Relaxed point defects in YInSe3 (Pnma)

Each is one defect in a periodic cell, named by the atoms that it adds and removes. Nearby atoms may have rearranged, and its site needn't be the most stable one. Unless it was free, the lattice is the bulk crystal's, which may come from another functional.

One interstitial In atom (In17Se48Y16, charge +2, atomic moments summing to 0.7 μB), loosely relaxed in r2SCAN+rVV10:
81
Lattice="8.3241 -7.8245 0 8.3241 7.8245 0 0 0 14.6472" pbc="T T T"
Se 5.381 -2.914 0.738
Se 5.38 0.953 0.736
In 9.881 -2.988 0.791
In 9.889 1.039 0.793
In 1.752 1.112 0.924
Se 13.828 1.107 0.873
Se 5.511 4.757 0.871
In 10.072 4.763 0.927
Se 8.354 -4.892 1.806
Se 8.396 -0.973 1.751
Se 8.353 2.943 1.805
Se 8.413 6.849 1.837
Y 5.533 -0.974 2.911
Y 5.456 -4.842 2.996
Se 11.333 -2.916 3.04
Y 13.864 -0.974 2.989
Se 11.333 0.978 3.043
Y 5.453 2.897 2.997
Se 3.064 0.977 3.151
Se 11.385 4.908 3.152
Se 7.177 -2.924 4.359
Se 7.176 0.964 4.36
Se 15.52 0.99 4.377
Se 7.195 4.874 4.377
Y 9.635 -4.864 4.529
Y 9.636 -0.977 4.491
Y 9.632 2.908 4.529
Y 1.336 -0.976 4.592
Se 4.226 -0.98 5.613
Se 12.539 -0.979 5.591
Se 4.209 2.94 5.624
Se 12.535 2.925 5.621
Se 9.575 -2.909 6.648
Se 9.573 0.963 6.649
In 14.07 0.969 6.637
In 5.743 4.897 6.639
In 5.744 -2.926 6.656
Se 1.262 0.984 6.69
In 5.746 0.965 6.659
Se 9.591 4.894 6.693
Se 7.05 -4.87 8.014
In 10.92 -4.882 7.996
In 10.887 -0.974 8.032
Se 15.397 -0.979 7.993
Se 7.051 2.91 8.012
In 10.922 2.933 7.996
In 2.585 -0.972 8.08
Se 7.043 -0.982 8.057
Se 12.428 -2.945 9.048
Se 12.428 0.995 9.049
Se 4.109 -2.932 9.096
Se 4.111 0.986 9.095
Y 15.289 1.006 10.107
Y 6.965 4.863 10.107
Se 9.471 -4.856 10.245
Y 6.944 -2.922 10.216
Y 6.948 0.967 10.214
Se 9.471 2.908 10.246
Se 1.136 -0.97 10.346
Se 9.434 -0.973 10.314
Se 13.493 -0.984 11.424
Se 5.243 -4.915 11.659
Y 11.084 -2.967 11.675
Se 5.222 -0.983 11.723
Y 2.843 1.029 11.733
Y 11.087 1.01 11.675
Se 5.247 2.946 11.659
Y 11.159 4.837 11.732
Se 8.284 -6.564 12.668
Se 8.281 4.608 12.669
Se 8.231 -2.921 12.917
Se 8.233 0.96 12.915
In 8.134 6.847 13.817
Se 11.051 -0.974 13.859
In 6.661 -4.829 13.953
Se 11.215 -4.848 13.982
Se 2.616 -0.974 13.959
In 6.71 -0.978 13.978
In 13.625 -0.979 14
In 6.666 2.87 13.952
Se 11.213 2.905 13.983

Se in place of one Y atom (In16Se49Y15, charge +1), loosely relaxed in r2SCAN+rVV10:
80
Lattice="8.3241 -7.8245 0 8.3241 7.8245 0 0 0 14.6472" pbc="T T T"
Se 13.839 1.029 0.586
Se 5.395 -2.836 0.681
Se 5.462 0.988 0.695
In 9.952 0.95 0.703
In 9.849 4.849 0.687
Se 5.467 4.889 0.687
In 10.04 -2.913 0.788
In 1.572 1.111 0.771
Se 8.394 2.891 1.747
Se 8.414 6.891 1.719
Se 8.322 -4.799 1.769
Se 8.424 -0.983 1.761
Y 5.463 -4.853 2.851
Y 13.855 -0.958 2.857
Y 5.555 -0.931 2.858
Y 5.527 2.93 2.86
Se 3.021 1 3.001
Se 11.429 0.959 2.994
Se 11.327 4.906 2.951
Se 11.405 -2.86 3.095
Se 7.192 -2.927 4.312
Se 15.509 1.009 4.273
Se 7.219 4.895 4.291
Y 1.331 -0.971 4.413
Se 7.188 0.989 4.377
Y 9.658 2.939 4.43
Y 9.68 -4.868 4.452
Y 9.623 -0.959 4.465
Se 4.241 -0.987 5.502
Se 4.22 2.884 5.5
Se 12.505 3.038 5.527
Se 12.736 -0.981 5.702
In 14.049 1.153 6.512
In 5.792 -2.888 6.6
Se 9.631 -2.925 6.609
Se 1.247 0.982 6.571
Se 9.647 0.981 6.611
In 5.767 4.709 6.563
Se 9.588 4.914 6.586
In 5.671 0.976 6.706
In 2.706 -0.956 7.844
Se 7.04 -4.888 7.948
Se 7.081 -0.98 8.019
Se 7.107 2.936 8.036
In 10.779 -4.932 8.131
In 10.893 -0.99 8.053
Se 15.374 -0.99 8.139
In 10.857 2.963 8.05
Se 4.102 0.969 9.002
Se 12.399 -2.977 9.06
Se 4.048 -2.903 9.105
Se 12.423 0.998 9.056
Se 8.887 6.872 9.715
Y 7.057 -2.919 10.184
Y 6.946 0.959 10.239
Y 15.18 1.075 10.188
Se 9.323 -4.868 10.333
Se 9.481 -0.978 10.345
Y 6.848 4.798 10.259
Se 9.496 2.955 10.354
Se 5.376 -1.036 11.643
Se 13.601 -0.974 11.645
Se 5.345 -4.864 11.694
Se 5.304 2.896 11.681
Y 11.115 -3.099 11.793
Y 11.159 0.946 11.783
Y 11.258 4.841 11.823
Se 2.283 0.057 12.034
Se 8.344 -6.982 12.858
Se 8.295 -2.923 12.886
Se 8.31 0.989 12.898
Se 8.347 4.918 12.859
In 15.032 -1.057 13.906
In 6.783 -0.943 13.927
In 6.752 2.937 13.888
In 6.783 -4.768 13.996
Se 3.054 -0.996 14.041
Se 11.243 -0.964 13.951
Se 11.246 2.933 13.972
Se 11.2 -4.826 14.095

Se in place of one Y atom (In16Se49Y15, charge -1), relaxed in r2SCAN+rVV10:
80
Lattice="8.3241 -7.8245 0 8.3241 7.8245 0 0 0 14.6472" pbc="T T T"
In 1.561 0.866 0.57
Se 5.484 -2.988 0.696
In 9.846 -2.922 0.659
Se 5.483 0.986 0.664
In 9.956 0.979 0.727
Se 5.427 4.819 0.689
Se 13.723 0.934 0.78
In 9.995 4.912 0.753
Se 8.441 -4.951 1.72
Se 8.376 -0.962 1.754
Se 8.426 2.947 1.777
Se 8.362 6.814 1.799
Y 5.49 -0.978 2.842
Y 5.527 2.891 2.848
Y 5.507 -4.915 2.875
Y 13.805 -1.013 2.882
Se 3.018 0.964 2.928
Se 11.322 -2.936 2.95
Se 11.322 0.971 3.056
Se 11.386 4.827 3.059
Se 7.186 -2.96 4.307
Se 15.496 0.956 4.324
Se 7.184 4.86 4.33
Y 9.666 -4.91 4.399
Y 1.379 -0.996 4.437
Y 9.631 -0.998 4.445
Se 7.167 0.951 4.366
Y 9.636 2.914 4.495
Se 4.229 -0.975 5.503
Se 4.223 2.937 5.508
Se 12.516 -1.035 5.562
Se 12.592 2.921 5.618
Se 9.566 -2.965 6.603
In 5.739 -2.873 6.609
In 14.053 0.919 6.593
Se 1.261 0.971 6.579
Se 9.601 0.968 6.639
In 5.769 4.862 6.618
Se 9.616 4.906 6.624
In 5.665 0.959 6.688
In 10.96 -4.912 7.891
Se 7.064 -0.996 8.036
In 10.861 -1.008 8.035
Se 15.349 -0.973 7.974
Se 7.067 2.93 8.014
Se 7.014 -4.876 8.086
In 10.888 2.949 8.051
In 2.448 -0.934 8.166
Se 4.119 1.002 9.004
Se 12.383 -2.978 9.063
Se 4.064 -2.893 9.071
Se 12.405 0.959 9.069
Se 9.049 -5.034 10.014
Y 6.909 -2.899 10.239
Y 15.182 0.902 10.204
Y 7.022 0.987 10.248
Y 7.151 4.88 10.195
Se 9.491 -1.013 10.342
Se 9.499 2.924 10.35
Se 9.346 6.801 10.37
Se 5.356 -0.977 11.643
Se 2.612 2.178 11.569
Se 5.627 3.006 11.648
Se 5.254 -4.896 11.653
Se 13.629 -1.031 11.671
Y 11.33 -2.866 11.762
Y 11.168 0.989 11.808
Y 11.133 5.03 11.82
Se 8.169 -6.886 12.945
Se 8.326 -3.027 12.883
Se 8.354 0.907 12.93
Se 8.351 4.92 12.96
In 6.696 -4.946 13.939
Se 11.294 -4.921 13.885
In 6.755 -1.035 13.881
Se 11.25 -1.001 13.983
In 15.054 -1.009 13.996
In 6.894 2.911 13.963
Se 11.229 2.901 13.956
Se 2.974 -1.057 14.094

Se in place of one Y atom (In16Se49Y15, charge -3), relaxed in r2SCAN+rVV10:
80
Lattice="8.3241 -7.8245 0 8.3241 7.8245 0 0 0 14.6472" pbc="T T T"
In 1.672 0.956 0.472
Se 5.528 1.023 0.615
Se 5.516 -3.028 0.686
In 9.966 -3 0.715
In 9.961 0.951 0.725
Se 5.494 4.911 0.696
Se 13.716 0.942 0.795
In 9.898 4.899 0.78
Se 8.401 -1.013 1.745
Se 8.426 -4.965 1.772
Se 8.397 2.92 1.766
Se 8.388 6.888 1.788
Y 5.403 -0.969 2.753
Y 5.508 2.925 2.82
Y 5.502 -4.909 2.882
Y 13.835 -0.988 2.874
Se 3.038 0.998 2.932
Se 11.359 -2.864 3.01
Se 11.301 0.982 3.057
Se 11.343 4.82 3.066
Se 7.147 -2.924 4.295
Se 7.14 0.938 4.332
Se 15.464 0.966 4.339
Se 7.173 4.871 4.325
Y 9.707 -4.878 4.401
Y 1.359 -0.97 4.392
Y 9.616 -0.969 4.477
Y 9.61 2.929 4.478
Se 4.218 -0.987 5.5
Se 4.233 2.955 5.453
Se 12.499 -0.976 5.583
Se 12.503 2.948 5.588
Se 1.265 1.028 6.526
In 5.742 -2.914 6.612
Se 9.593 -2.949 6.591
Se 9.574 0.997 6.648
In 14.016 1.004 6.594
In 5.691 4.848 6.605
Se 9.578 4.924 6.59
In 5.648 1.013 6.661
In 2.634 -0.936 7.909
Se 6.998 -4.89 7.977
Se 7.045 -0.995 8.024
In 10.865 -0.985 8.038
Se 15.263 -0.993 7.968
Se 7.069 2.968 8.037
In 10.752 -4.927 8.147
In 10.847 2.999 8.076
Se 4.156 1.003 8.903
Se 12.364 -2.959 9.065
Se 4.046 -2.866 9.102
Se 12.376 1.013 9.085
Se 9.069 7.048 9.889
Y 7.085 -2.907 10.206
Y 6.995 1 10.243
Y 15.18 1.063 10.17
Y 6.977 4.894 10.209
Se 9.321 -4.805 10.341
Se 9.478 -0.927 10.333
Se 9.488 3.036 10.375
Se 2.386 -0.267 11.475
Se 13.618 -0.972 11.647
Se 5.397 2.978 11.621
Se 5.306 -4.843 11.678
Se 5.543 -1.022 11.675
Y 11.12 -3.056 11.803
Y 11.164 1.001 11.813
Y 3.039 -2.843 11.952
Se 8.197 -6.822 12.93
Se 8.349 -2.954 12.924
Se 8.36 1.029 12.898
Se 8.372 5.022 12.896
In 6.876 -0.966 13.94
Se 11.231 -0.962 13.925
In 6.818 3.019 13.854
In 6.787 -4.919 13.988
Se 11.294 -4.803 14.029
In 15.051 -0.928 13.961
Se 11.228 2.889 14.002
Se 3.166 -1.122 14.45

Se in place of one Y atom (In16Se49Y15, charge -2, atomic moments summing to 0.7 μB), relaxed in r2SCAN+rVV10:
80
Lattice="8.3241 -7.8245 0 8.3241 7.8245 0 0 0 14.6472" pbc="T T T"
In 1.632 0.961 0.528
Se 5.492 -2.972 0.686
In 9.906 -2.949 0.742
Se 5.513 0.953 0.653
In 9.958 0.992 0.721
Se 5.486 4.905 0.713
In 9.988 4.943 0.733
Se 13.728 0.964 0.777
Se 8.403 -4.94 1.765
Se 8.397 -0.973 1.754
Se 8.424 2.962 1.763
Se 8.407 6.88 1.783
Y 5.509 -0.978 2.831
Y 5.498 2.907 2.821
Y 5.517 -4.903 2.871
Y 13.822 -0.984 2.889
Se 3.039 0.969 2.933
Se 11.347 -2.902 3.031
Se 11.319 0.967 3.045
Se 11.383 4.827 3.026
Se 7.183 -2.946 4.316
Se 15.481 0.961 4.339
Se 7.174 4.867 4.319
Y 9.677 -4.909 4.399
Y 1.389 -0.996 4.417
Se 7.164 0.971 4.353
Y 9.63 -0.99 4.465
Y 9.639 2.912 4.485
Se 4.235 -0.997 5.478
Se 4.231 2.93 5.511
Se 12.509 -1.012 5.586
Se 12.53 2.919 5.583
Se 9.576 -2.97 6.602
In 5.711 -2.9 6.601
Se 1.269 0.947 6.554
In 14.033 0.944 6.597
Se 9.587 0.964 6.645
In 5.757 4.864 6.617
Se 9.605 4.905 6.607
In 5.664 0.937 6.679
In 10.962 -4.928 7.899
Se 6.96 -4.879 7.998
Se 7.07 -1.017 8.032
Se 15.334 -0.984 7.972
Se 7.054 2.932 8.023
In 10.872 2.945 8.048
In 10.862 -1.028 8.053
In 2.437 -0.947 8.159
Se 4.143 0.968 8.948
Se 12.373 -2.996 9.097
Se 4.049 -2.905 9.076
Se 12.385 0.951 9.082
Se 9.066 -5.1 9.924
Y 6.95 -2.928 10.217
Y 15.175 0.886 10.179
Y 7.002 0.958 10.244
Y 7.096 4.867 10.204
Se 9.478 2.9 10.344
Se 9.492 -1.045 10.357
Se 9.325 6.773 10.356
Se 2.466 2.204 11.505
Se 5.28 -4.909 11.647
Se 5.38 -1.019 11.634
Se 13.63 -1.038 11.683
Se 5.554 2.968 11.674
Y 11.169 0.973 11.814
Y 11.121 5.015 11.811
Y 11.318 -2.945 11.863
Se 8.194 -6.872 12.929
Se 8.358 -3.053 12.871
Se 8.353 0.917 12.915
Se 8.336 4.904 12.939
In 6.721 -4.939 13.944
In 6.796 -1.055 13.866
Se 11.233 2.919 13.943
Se 11.238 -0.957 13.992
In 15.09 -0.979 13.994
In 6.869 2.914 13.958
Se 2.962 -1.048 14.05
Se 11.392 -4.789 14.219

Se in place of one In atom (In15Se49Y16, charge +1), loosely relaxed in r2SCAN+rVV10:
80
Lattice="8.3241 -7.8245 0 8.3241 7.8245 0 0 0 14.6472" pbc="T T T"
Se 5.468 -2.97 0.695
In 9.974 -2.935 0.683
Se 5.448 0.973 0.719
In 9.917 0.979 0.679
Se 13.771 0.974 0.699
Se 5.466 4.918 0.695
In 9.98 4.891 0.686
Se 1.489 0.979 0.779
Se 8.415 -1 1.74
Se 8.418 2.961 1.741
Se 8.42 -4.91 1.788
Se 8.416 6.869 1.783
Y 5.556 -1.007 2.843
Y 5.555 2.962 2.838
Y 5.433 -4.915 2.883
Y 13.757 -0.953 2.882
Se 11.357 -2.938 2.993
Se 2.901 0.975 2.963
Se 11.336 0.98 2.99
Se 11.361 4.898 2.998
Se 7.181 -2.981 4.297
Se 7.205 0.974 4.308
Se 15.477 0.972 4.342
Se 7.187 4.925 4.296
Y 9.635 -4.882 4.493
Y 1.31 -0.993 4.493
Y 9.668 -0.986 4.457
Y 9.669 2.934 4.458
Se 4.221 -0.953 5.496
Se 4.222 2.901 5.489
Se 12.531 -0.986 5.574
Se 12.529 2.932 5.576
In 5.724 -2.931 6.602
Se 9.589 -2.937 6.633
Se 1.269 0.976 6.641
In 5.744 0.975 6.597
Se 9.587 0.976 6.623
In 14.062 0.975 6.633
In 5.727 4.88 6.598
Se 9.596 4.892 6.636
Se 7.047 -4.886 8.01
In 10.877 -4.889 8.049
In 2.555 -0.978 8.049
Se 7.038 -0.991 7.994
In 10.883 -0.977 8.035
Se 15.369 -0.989 8.014
Se 7.032 2.943 7.993
In 10.88 2.925 8.037
Se 4.09 -2.936 9.068
Se 12.412 -2.934 9.071
Se 4.107 0.98 9.059
Se 12.419 0.976 9.071
Y 6.996 -2.937 10.18
Y 6.969 0.973 10.17
Y 15.328 0.975 10.157
Y 6.99 4.895 10.183
Se 9.457 -4.909 10.346
Se 1.135 -0.954 10.346
Se 9.447 -0.98 10.313
Se 9.445 2.94 10.318
Se 5.337 -4.917 11.623
Se 13.661 -0.964 11.63
Se 5.295 -0.995 11.66
Se 5.292 2.94 11.656
Y 11.141 -2.936 11.78
Y 2.871 0.975 11.79
Y 11.142 0.973 11.757
Y 11.142 4.896 11.775
Se 8.276 -2.94 12.902
Se 8.255 0.975 12.878
Se 8.275 4.89 12.903
Se 8.353 -6.846 13.013
In 6.732 -4.901 13.917
In 6.75 -0.98 13.94
Se 11.236 -0.966 13.927
In 15.059 -0.972 13.918
In 6.746 2.931 13.939
Se 11.237 2.923 13.921
Se 11.249 -4.908 13.988
Se 2.922 -0.963 13.986

Y in place of one Se atom (In16Se47Y17, charge +1), relaxed in r2SCAN+rVV10:
80
Lattice="8.3241 -7.8245 0 8.3241 7.8245 0 0 0 14.6472" pbc="T T T"
Se 5.414 -2.93 0.613
Se 5.412 0.973 0.608
Se 5.418 4.874 0.612
In 9.849 -2.965 0.676
In 9.899 0.981 0.663
Se 13.774 0.978 0.741
In 9.853 4.927 0.683
In 1.594 0.977 0.756
Se 8.341 -0.968 1.672
Se 8.341 2.928 1.669
Se 8.366 -4.943 1.847
Se 8.361 6.9 1.853
Y 5.403 -4.787 2.746
Y 13.721 -1.085 2.742
Y 5.544 -0.954 2.773
Y 5.534 2.907 2.773
Se 11.353 -2.852 2.905
Se 11.358 0.976 2.946
Se 11.353 4.813 2.911
Se 3.086 0.983 3.003
Se 7.21 -2.977 4.219
Se 7.203 4.911 4.211
Y 9.605 -0.898 4.331
Se 7.161 0.967 4.315
Y 9.603 2.841 4.319
Y 9.848 -4.754 4.478
Y 1.523 -1.116 4.491
Se 8.115 -6.844 5.254
Se 4.319 -1.021 5.405
Se 4.317 2.964 5.414
Se 12.69 -0.973 5.475
Se 12.691 2.91 5.479
Se 9.556 -2.677 6.443
Se 9.544 4.613 6.435
In 5.869 -2.945 6.516
In 5.876 4.889 6.514
Se 9.617 0.975 6.575
In 5.694 0.971 6.651
In 14.005 0.968 6.658
In 2.744 -1.222 7.735
In 11.1 -4.65 7.76
Se 7.035 -1.029 8.012
In 10.801 -0.949 8.029
In 10.806 2.906 8.029
Se 7.037 2.972 8.016
Y 9.18 -6.84 8.102
Se 15.348 -0.909 8.148
Se 7.017 -4.975 8.161
Se 4.118 -3.028 9.02
Se 12.454 -2.822 9.028
Se 4.071 0.97 9.027
Se 12.366 0.978 9.069
Y 7.013 -2.923 10.227
Y 6.88 0.981 10.16
Y 7.015 4.878 10.226
Se 9.432 -4.929 10.34
Se 9.42 -0.983 10.319
Se 1.098 -0.922 10.342
Se 9.422 2.957 10.322
Y 14.995 0.968 10.47
Se 5.26 -0.997 11.621
Se 5.259 2.944 11.62
Se 5.224 -4.812 11.717
Y 11.123 -2.957 11.742
Se 13.554 -1.073 11.727
Y 2.811 0.977 11.722
Y 11.12 4.918 11.745
Y 11.066 0.98 11.793
Se 8.233 0.975 12.81
Se 8.239 -6.838 12.933
Se 8.277 -2.936 12.889
Se 8.271 4.891 12.893
Se 2.846 -0.967 13.949
In 6.726 -0.966 13.867
Se 11.168 -0.966 13.937
In 6.725 2.917 13.866
Se 11.164 2.941 13.934
In 6.767 -4.881 13.971
Se 11.17 -4.891 13.953
In 15.1 -0.98 13.979

Y in place of one Se atom (In16Se47Y17, charge +3), relaxed in r2SCAN+rVV10:
80
Lattice="8.3241 -7.8245 0 8.3241 7.8245 0 0 0 14.6472" pbc="T T T"
Se 5.415 -2.898 0.605
Se 5.417 0.975 0.59
Se 5.42 4.873 0.606
In 9.826 -2.935 0.664
In 1.601 0.977 0.719
In 9.887 0.984 0.684
Se 13.77 1.003 0.741
In 9.862 4.919 0.678
Se 8.362 -0.977 1.734
Se 8.329 2.926 1.66
Se 8.334 -4.942 1.787
Se 8.365 6.909 1.832
Y 5.446 -4.781 2.74
Y 13.68 -1.087 2.72
Y 5.56 -0.958 2.761
Y 5.496 2.903 2.77
Se 11.368 -2.882 2.91
Se 11.365 4.768 2.9
Se 11.354 0.876 2.967
Se 3.087 0.951 2.964
Y 9.642 2.766 4.25
Se 7.169 4.91 4.151
Y 9.782 -4.801 4.273
Se 7.27 -2.968 4.3
Se 7.161 0.973 4.286
Y 1.508 -1.162 4.443
Y 9.622 -1.018 4.419
Se 8.204 -6.848 5.312
Se 4.303 -1.071 5.394
Se 12.664 -1.042 5.522
Se 12.714 2.85 5.461
Se 4.181 2.852 5.54
Se 9.469 4.488 6.389
In 5.927 4.854 6.444
In 5.814 -2.986 6.553
In 5.729 0.894 6.582
Se 9.577 0.9 6.563
Se 9.615 -3.095 6.675
In 13.965 0.925 6.725
In 2.558 -1.346 7.639
In 11.452 -4.426 8.036
Se 7.024 -1.016 7.986
In 10.742 -0.933 8.03
In 10.796 2.888 8.026
Se 6.943 2.952 8.01
Y 9.239 -6.779 8.054
Se 15.422 -0.873 8.131
Se 6.994 -5.006 8.199
Se 3.813 1.057 8.871
Se 4.08 -2.996 8.973
Se 12.335 0.996 9.075
Se 12.585 -2.541 9.191
Y 7.004 -2.9 10.217
Y 6.99 1.007 10.174
Se 9.533 -4.812 10.262
Se 9.411 -0.965 10.325
Se 1.078 -0.861 10.349
Se 9.399 2.976 10.31
Y 7.061 4.926 10.253
Y 15.012 0.968 10.474
Se 5.238 -0.919 11.528
Se 5.281 2.947 11.584
Se 5.216 -4.773 11.687
Y 11.105 4.939 11.738
Y 11.163 -2.901 11.809
Se 13.581 -1.02 11.801
Y 2.806 1.027 11.756
Y 11.073 1.013 11.819
Se 8.25 0.99 12.824
Se 8.255 -6.777 12.922
Se 8.254 -2.906 12.878
Se 8.274 4.917 12.909
In 6.695 -0.941 13.824
In 6.724 -4.854 13.933
Se 2.853 -0.965 13.929
In 6.718 2.929 13.852
Se 11.175 2.949 13.941
Se 11.18 -4.859 13.967
Se 11.173 -0.942 13.97
In 15.133 -0.943 14.014

Y in place of one Se atom (In16Se47Y17, charge +5), loosely relaxed in r2SCAN+rVV10:
80
Lattice="8.3241 -7.8245 0 8.3241 7.8245 0 0 0 14.6472" pbc="T T T"
Se 14.689 1.074 0.527
Se 5.28 1.083 0.674
In 9.93 1.109 0.715
Se 5.432 -2.775 0.791
Se 5.447 4.819 0.762
In 10.131 4.77 0.753
In 9.615 -2.867 0.938
In 1.895 1.019 1.085
Se 8.44 3 1.747
Se 8.534 6.788 1.652
Se 8.385 -0.763 1.798
Se 8.477 -4.906 1.991
Se 11.587 0.955 2.82
Y 5.585 -4.807 2.931
Se 11.344 -2.907 3.008
Y 13.915 -0.998 2.995
Y 5.523 -0.883 2.964
Y 5.444 2.965 2.971
Se 3.111 -2.909 3.057
Se 3.147 1.015 3.273
Se 7.215 -2.83 4.346
Se 15.577 0.97 4.315
Se 7.207 1.07 4.32
Se 7.216 4.885 4.318
Y 1.334 -0.991 4.511
Y 9.725 -0.939 4.478
Y 9.729 2.957 4.454
Y 9.656 -4.82 4.621
Se 12.551 2.937 5.529
Se 12.559 -0.99 5.57
Se 4.21 -0.93 5.604
Se 4.211 2.99 5.647
In 14.067 0.975 6.532
In 5.715 -2.862 6.563
In 5.807 1.025 6.596
Se 9.631 1.005 6.596
In 5.791 4.884 6.618
Se 9.598 4.901 6.634
Se 9.607 -2.871 6.713
Se 1.256 0.97 6.752
Se 7.058 -4.807 7.793
In 10.962 -4.816 8.046
Se 15.405 -1.051 7.974
In 10.938 -0.957 8.02
In 2.627 -0.945 7.994
Se 7.076 -0.914 7.974
Se 7.062 2.966 8.048
In 10.95 2.951 7.958
Se 4.089 -2.887 9.044
Se 4.187 1.03 8.992
Se 12.476 0.974 9.024
Se 12.45 -2.85 9.216
Y 15.402 1.052 9.781
Y 7.068 -2.892 10.024
Se 9.363 -4.996 10.239
Y 7.022 0.985 10.158
Se 9.479 2.905 10.227
Y 7.05 4.869 10.231
Se 9.441 -1.022 10.296
Se 1.131 -0.845 10.501
Se 5.364 -4.894 11.362
Y 10.906 -3.184 11.633
Se 5.442 -1.06 11.612
Y 3.279 0.787 11.634
Y 11.08 0.983 11.58
Se 14.238 -0.707 11.714
Y 11.142 4.787 11.696
Se 5.186 3.019 11.782
Se 8.278 1.024 12.911
Se 8.392 4.674 12.875
Se 8.235 -2.941 13.097
Se 9.878 -5.759 13.41
Y 8.401 7.373 13.398
In 6.21 -4.563 13.744
Se 10.907 -1.119 13.698
Se 2.847 -1.154 13.836
Se 11.44 2.75 13.863
In 6.727 -0.851 13.972
In 6.746 2.93 13.986
In 13.347 -0.821 14.13

Y in place of one Se atom (In16Se47Y17, charge -1), loosely relaxed in r2SCAN+rVV10:
80
Lattice="8.3241 -7.8245 0 8.3241 7.8245 0 0 0 14.6472" pbc="T T T"
Se 5.446 -2.936 0.653
In 9.901 -2.942 0.664
Se 5.432 0.976 0.661
In 9.93 0.98 0.666
Se 5.441 4.879 0.654
In 9.908 4.899 0.674
In 1.613 0.977 0.756
Se 13.813 0.975 0.763
Se 8.371 -0.967 1.706
Se 8.372 2.931 1.708
Se 8.416 -4.889 1.815
Se 8.413 6.844 1.82
Y 5.506 -4.833 2.812
Y 5.561 -0.955 2.83
Y 13.821 -1.04 2.81
Y 5.557 2.918 2.83
Se 11.395 -2.866 2.9
Se 11.362 0.979 2.928
Se 11.399 4.829 2.905
Se 3.103 0.982 3.013
Se 7.193 -2.949 4.262
Se 7.206 0.971 4.342
Se 7.189 4.898 4.268
Y 9.862 -4.748 4.428
Y 1.534 -1.118 4.437
Y 9.643 -0.923 4.377
Y 9.644 2.872 4.374
Se 7.814 -6.841 4.621
Se 12.595 -0.999 5.398
Se 12.595 2.943 5.402
Se 4.294 -0.985 5.455
Se 4.289 2.931 5.457
Se 9.566 -2.736 6.458
Se 9.564 4.687 6.459
In 5.76 -2.929 6.565
Se 9.654 0.975 6.61
In 13.843 0.972 6.581
In 5.754 4.876 6.572
In 5.745 0.976 6.682
Y 8.498 -6.841 7.335
In 2.55 -0.894 7.849
In 10.883 -4.982 7.858
Se 7.078 -1.01 8.032
In 10.841 -1.01 8.036
Se 7.076 2.953 8.035
In 10.845 2.962 8.034
Se 6.94 -4.808 8.205
Se 15.27 -1.073 8.208
Se 12.353 -3.005 9.012
Se 4.025 -2.858 9.008
Se 4.199 0.977 9.104
Se 12.397 0.979 9.079
Y 6.975 0.979 10.165
Y 7.03 -2.873 10.267
Se 9.464 -0.975 10.335
Se 9.464 2.939 10.334
Y 7.038 4.833 10.277
Se 9.397 -4.959 10.372
Se 1.073 -0.91 10.373
Y 15.217 0.978 10.454
Se 5.279 -4.836 11.687
Y 11.137 -2.986 11.736
Se 5.299 -0.983 11.663
Se 13.61 -1.044 11.693
Y 2.814 0.974 11.746
Se 5.306 2.921 11.66
Y 11.134 4.925 11.739
Y 11.14 0.973 11.791
Se 8.296 -2.927 12.906
Se 8.271 0.977 12.856
Se 8.297 4.882 12.915
Se 8.273 -6.846 13.003
Se 11.217 -4.887 13.932
Se 2.891 -0.966 13.94
In 6.752 -0.961 13.922
Se 11.221 -0.973 13.922
In 6.753 2.918 13.923
Se 11.223 2.936 13.922
In 6.759 -4.871 13.965
In 15.086 -0.995 13.975

Y in place of one Se atom (In16Se47Y17, charge -3), relaxed in r2SCAN+rVV10:
80
Lattice="8.3241 -7.8245 0 8.3241 7.8245 0 0 0 14.6472" pbc="T T T"
In 9.944 -2.943 0.518
In 9.837 0.979 0.513
In 9.958 4.905 0.546
Se 13.751 -2.612 0.748
Se 13.816 0.971 0.696
Se 5.427 -3.277 0.751
Se 8.397 -4.868 1.718
Se 8.502 -1.015 1.735
Se 8.387 6.824 1.72
Se 4.232 0.974 1.773
Se 8.518 2.97 1.753
In 1.652 0.973 2.279
Y 5.847 -1.208 2.525
Y 5.845 3.152 2.535
Y 5.437 -4.989 2.891
Se 11.218 -2.897 2.857
Y 13.747 -0.887 2.886
Se 11.319 0.994 2.909
Se 11.234 4.929 2.887
Se 7.107 0.954 4.097
Se 7.151 -2.956 4.374
Y 9.656 -0.94 4.375
Se 15.48 0.969 4.386
Y 9.693 2.908 4.39
Se 7.167 4.891 4.371
Y 9.37 -4.703 4.475
Y 9.339 6.667 4.499
Y 3.867 0.958 4.57
Se 4.149 3.44 5.229
Se 4.112 -1.497 5.359
Se 12.521 -0.951 5.579
Se 12.53 2.895 5.588
Se 1.594 1.007 6.415
Se 9.603 -2.901 6.648
Se 9.516 0.984 6.569
In 5.806 -3.017 6.738
In 14.031 0.966 6.662
Se 9.575 4.86 6.679
In 5.782 4.953 6.718
In 5.82 0.985 6.797
Se 7.152 -4.972 7.991
In 2.667 -1.039 8.026
In 10.885 -0.933 7.989
Se 15.47 -0.917 7.984
In 10.885 2.893 7.994
In 10.957 -4.838 8.062
Se 7.089 -1.059 8.058
Se 7.079 3.013 8.06
Se 4.157 -3.021 9.05
Se 12.479 -2.848 9.034
Se 12.446 0.983 9.041
Se 4.054 0.973 9.127
Y 7.022 0.982 10.245
Y 15.4 0.974 10.216
Se 9.485 -4.851 10.306
Y 7.063 -2.923 10.26
Se 1.173 -0.988 10.285
Se 9.494 -0.964 10.269
Se 9.489 2.938 10.271
Y 7.074 4.888 10.259
Se 5.299 -0.974 11.482
Se 5.303 2.936 11.481
Se 5.375 -4.914 11.604
Se 13.696 -0.968 11.596
Y 11.205 -2.917 11.746
Y 11.157 0.981 11.72
Y 11.194 4.881 11.75
Y 2.8 0.978 11.848
Se 8.336 -6.852 12.839
Se 8.332 0.973 12.797
Se 8.215 -2.803 12.93
Se 8.219 4.761 12.932
Se 11.277 -4.788 13.806
Se 2.949 -1.073 13.811
Se 11.274 -0.912 13.838
Se 11.266 2.889 13.838
In 6.858 -4.912 13.877
In 15.176 -0.96 13.881
In 6.388 -0.723 14.004
In 6.409 2.686 14
